Relaxed structures: Fm-3m Co(110) on Fm-3m Rb2TeCl6(100)

6 cells of Co(110) on 1 of Rb2TeCl6(100), with [001] along [011]; the film is strained by +2.4% and −3.5% in the plane and +0.6% along its normal. The learned potential PET-MAD placed the film on the substrate, for up to three pairs of terminations. DFT then relaxed up to 6 Å on each side of the interface, with the rest of the substrate held and the rest of the film rigid, and the same atoms of each slab alone.

The interface (Cl24Co60Rb8Te4), relaxed in r2SCAN+rVV10:
96
Lattice="7.1728 0 0 0 7.1728 0 0 0 48" pbc="T T F"
Cl 3.582 3.591 7.071
Rb 3.583 0.004 7.67
Te 3.588 3.587 9.668
Cl 1.797 1.772 9.768
Cl 5.373 1.769 9.768
Cl 1.802 5.398 9.772
Cl 5.374 5.399 9.768
Cl 3.589 3.584 12.205
Rb 0.004 3.582 12.251
Cl 0 7.171 12.29
Rb 3.587 7.17 12.338
Te 0 0 14.841
Cl 1.796 1.796 14.841
Cl 5.376 1.796 14.841
Cl 1.796 5.376 14.841
Cl 5.376 5.376 14.841
Cl 0 0 17.381
Rb 3.586 0 17.377
Rb 0 3.586 17.377
Cl 3.586 3.586 17.373
Cl 1.79 1.79 19.913
Cl 5.383 1.79 19.913
Te 3.586 3.586 19.913
Cl 1.79 5.383 19.913
Cl 5.383 5.383 19.913
Rb 3.624 0.002 22.447
Rb 0.043 3.595 22.36
Cl 3.55 3.593 22.446
Cl 0.168 7.168 22.431
Cl 5.457 1.809 24.727
Cl 5.445 5.388 24.764
Te 0.046 0.009 25.01
Cl 1.843 1.787 24.992
Cl 1.835 5.395 25.004
Rb 7.094 3.58 26.909
Cl 5.677 0.118 27.878
Co 5.656 1.353 29.801
Co 5.659 6.04 29.793
Co 2.082 1.307 29.902
Co 2.091 3.699 29.93
Co 5.642 3.697 29.938
Co 2.081 6.091 29.899
Co 0.262 2.491 30.929
Co 0.261 4.904 30.927
Co 0.292 0.112 30.996
Co 3.865 0.111 31.004
Co 3.89 2.486 30.959
Co 3.89 4.91 30.956
Co 2.074 1.314 32.211
Co 5.669 1.302 32.188
Co 2.074 3.698 32.23
Co 5.666 3.698 32.249
Co 2.074 6.081 32.209
Co 5.669 6.095 32.185
Co 0.285 0.111 33.437
Co 3.872 0.111 33.435
Co 0.284 2.501 33.43
Co 3.871 2.501 33.434
Co 0.284 4.894 33.429
Co 3.871 4.894 33.432
Co 2.078 1.307 34.675
Co 5.665 1.306 34.668
Co 2.077 3.698 34.675
Co 5.664 3.698 34.683
Co 2.078 6.089 34.674
Co 5.665 6.089 34.667
Co 0.285 0.111 35.9
Co 3.871 0.111 35.9
Co 0.285 2.502 35.9
Co 3.871 2.502 35.9
Co 0.285 4.893 35.9
Co 3.871 4.893 35.9
Co 2.078 1.307 37.145
Co 5.664 1.307 37.145
Co 2.078 3.698 37.145
Co 5.664 3.698 37.145
Co 2.078 6.089 37.145
Co 5.664 6.089 37.145
Co 0.285 0.111 38.39
Co 3.871 0.111 38.39
Co 0.285 2.502 38.39
Co 3.871 2.502 38.39
Co 0.285 4.893 38.39
Co 3.871 4.893 38.39
Co 2.078 1.307 39.636
Co 5.664 1.307 39.636
Co 2.078 3.698 39.636
Co 5.664 3.698 39.636
Co 2.078 6.089 39.636
Co 5.664 6.089 39.636
Co 0.285 0.111 40.881
Co 3.871 0.111 40.881
Co 0.285 2.502 40.881
Co 3.871 2.502 40.881
Co 0.285 4.893 40.881
Co 3.871 4.893 40.881

The strained slab of Fm-3m Co(110) alone (Co60), relaxed in r2SCAN+rVV10:
60
Lattice="7.1728 0 0 0 7.1728 0 0 0 25.6" pbc="T T F"
Co 2.078 1.307 7.408
Co 5.664 1.307 7.408
Co 2.078 3.698 7.408
Co 5.664 3.698 7.408
Co 2.078 6.089 7.408
Co 5.664 6.089 7.408
Co 0.285 0.111 8.47
Co 3.871 0.111 8.47
Co 0.285 2.502 8.47
Co 3.871 2.502 8.47
Co 0.285 4.893 8.47
Co 3.871 4.893 8.47
Co 2.078 1.306 9.725
Co 5.664 1.306 9.725
Co 2.078 3.697 9.725
Co 5.664 3.697 9.725
Co 2.078 6.088 9.725
Co 5.664 6.088 9.725
Co 0.285 0.111 10.949
Co 3.871 0.111 10.949
Co 0.285 2.502 10.949
Co 3.871 2.502 10.949
Co 0.285 4.893 10.949
Co 3.871 4.893 10.949
Co 2.078 1.306 12.192
Co 5.664 1.306 12.192
Co 2.078 3.697 12.192
Co 5.664 3.697 12.192
Co 2.078 6.088 12.192
Co 5.664 6.088 12.192
Co 0.285 0.111 13.423
Co 3.871 0.111 13.423
Co 0.285 2.502 13.423
Co 3.871 2.502 13.423
Co 0.285 4.893 13.423
Co 3.871 4.893 13.423
Co 2.078 1.306 14.668
Co 5.664 1.306 14.668
Co 2.078 3.698 14.668
Co 5.664 3.698 14.668
Co 2.078 6.088 14.668
Co 5.664 6.088 14.668
Co 0.285 0.111 15.914
Co 3.871 0.111 15.914
Co 0.285 2.502 15.914
Co 3.871 2.502 15.914
Co 0.285 4.893 15.914
Co 3.871 4.893 15.914
Co 2.078 1.306 17.159
Co 5.664 1.306 17.159
Co 2.078 3.698 17.159
Co 5.664 3.698 17.159
Co 2.078 6.088 17.159
Co 5.664 6.088 17.159
Co 0.285 0.111 18.404
Co 3.871 0.111 18.404
Co 0.285 2.502 18.404
Co 3.871 2.502 18.404
Co 0.285 4.893 18.404
Co 3.871 4.893 18.404
